MgCu3O4 (Cmmm)

This crystal was built from MgCd3O4 (Cmmm; itself a constructed crystal) by rearranging the Mg and Cd atoms into a pattern of space group Immm, then replacing Cd by Cu.

How was it computed?
We optimised the atoms and lattice with plane-wave r2SCAN in our DFT code, keeping the symmetry. For comparison we relaxed it with PBEsol (our DFT code) and the machine-learned potential SevenNet-0.

Computing times, on virtual CPUs of a shared AMD EPYC server
Method | k-points | One run
r2SCAN (our DFT code) | 7×7×12 | 1.8 min on 1 CPU
r2SCAN (VASP) | 7×7×12 | not given
PBEsol (our DFT code) | 7×7×12 | 51 s on 1 CPU
TPSS (VASP) | 7×7×12 | not given
HSE06 (our DFT code) | 7×7×11 | 1.7 min on 8 CPUs
SevenNet-0 | n/a | under 1 s on 1 CPU
PBEsol+DMFT (w2dynamics) | 12×8×8 | not given
One run is the wall time to compute the 8-atom cell from scratch, at fixed geometry with those k-points, plus any analysis of its bands, orbitals and charges, which differs between methods. DMFT's k-points and times are for primitive cells, which can have fewer atoms, and one run covers its bands and all the iterations of its loop.

A machine-learned potential finds that this structure, once disturbed, distorts and gains at least 27 meV per atom. Relaxed with r2SCAN (VASP) in place of r2SCAN (our DFT code), this cell has proportions that differ by 2%, so its geometry is uncertain. r2SCAN tends to overstate a metal's moments. r2SCAN often misses the gap of magnetic compounds like this one. The density of states is a broadened average over interpolated bands, and can be 20% or more from the value at the Fermi level itself. Bulk MgCu3O4 was computed with parallel spins. At its relaxed geometry under PBEsol, the lower of two antiparallel starts ends within 15 meV per magnetic atom, so the true order is left open. That test may not hold for r2SCAN, which finds much larger moments. A review of the runs doubts the formation energy, as the cell's symmetry or starting geometry may have kept it from a lower structure.

What does the calculation predict?
Property | Method and value
Formation energy (eV/atom) | r2SCAN gives −1.199, SevenNet-0 gives −1.028
Spin moment per atom (μB) | r2SCAN gives 0.33, PBEsol gives 0.16
Volume per atom (Å³) | r2SCAN gives 9.71, SevenNet-0 gives 10.26
Density of states within 0.4 eV of E_F (states/eV per atom) | r2SCAN gives 0.29, PBEsol gives 0.48

It has no band gap in r2SCAN, and the states at the Fermi level are mainly Cu d and O p. Dynamical mean-field theory (PBEsol+DMFT in w2dynamics; U = 9.4 eV and J = 0.98 eV on Cu d; a static U of 8 eV on O p) describes the paramagnet at 600 K. Such results depend on U and J, and a gap is typically 0.6 eV off. The paramagnet is an insulator, whose states are 54% Cu d just below the gap and 88% just above. It has a gap of about 3.2 eV and unscreened d moments of up to 0.9 μB.

What is known of its stability?
At 0 K, PBEsol finds it unstable, with imaginary vibration at the zone centre (down to 238i cm⁻¹).

Where are the atoms?
data_MgCu3O4
_symmetry_space_group_name_H-M 'Cmmm'
_symmetry_Int_Tables_number 65
_cell_length_a 5.62
_cell_length_b 9.763
_cell_length_c 2.832
_cell_angle_alpha 90
_cell_angle_beta 90
_cell_angle_gamma 90
loop_
_atom_site_label
_atom_site_fract_x
_atom_site_fract_y
_atom_site_fract_z
O1 0.2621 0 0.5
O2 0 0.2176 0
Mg1 0 0 0
Cu1 0 0.5 0
Cu2 0.25 0.25 0.5